Relaxed structures: K2ReF4Cl2

Hydrostatic pressure was applied to K2ReF4Cl2. The atoms and the lattice relaxed at each pressure.

K2ReF4Cl2 (P4/mmm), at 1.5 GPa, spin-polarized, relaxed in PBE (GPAW) (doubtful):
{"group": "P4/mmm", "cell": {"a": 4.232, "c": 10.186}, "sites": [["Cl", "2f", 0, 0.5, 0], ["F", "2e", 0, 0.5, 0.5], ["F", "2g", 0, 0, 0.3082], ["K", "2h", 0.5, 0.5, 0.2087], ["Re", "1b", 0, 0, 0.5]]}

K2ReF4Cl2 (P4/mmm), at 3 GPa, spin-polarized, relaxed in PBE (GPAW):
{"group": "P4/mmm", "cell": {"a": 4.201, "c": 9.743}, "sites": [["Cl", "2f", 0, 0.5, 0], ["F", "2e", 0, 0.5, 0.5], ["F", "2g", 0, 0, 0.2999], ["K", "2h", 0.5, 0.5, 0.2172], ["Re", "1b", 0, 0, 0.5]]}

K2ReF4Cl2 (P4/mmm), at 4.5 GPa, spin-polarized, relaxed in PBE (GPAW):
{"group": "P4/mmm", "cell": {"a": 4.176, "c": 9.4}, "sites": [["Cl", "2f", 0, 0.5, 0], ["F", "2e", 0, 0.5, 0.5], ["F", "2g", 0, 0, 0.293], ["K", "2h", 0.5, 0.5, 0.2239], ["Re", "1b", 0, 0, 0.5]]}

K2ReF4Cl2 (P4/mmm), at 6 GPa, spin-polarized, relaxed in PBE (GPAW):
{"group": "P4/mmm", "cell": {"a": 4.147, "c": 9.141}, "sites": [["Cl", "2f", 0, 0.5, 0], ["F", "2e", 0, 0.5, 0.5], ["F", "2g", 0, 0, 0.2876], ["K", "2h", 0.5, 0.5, 0.2289], ["Re", "1b", 0, 0, 0.5]]}
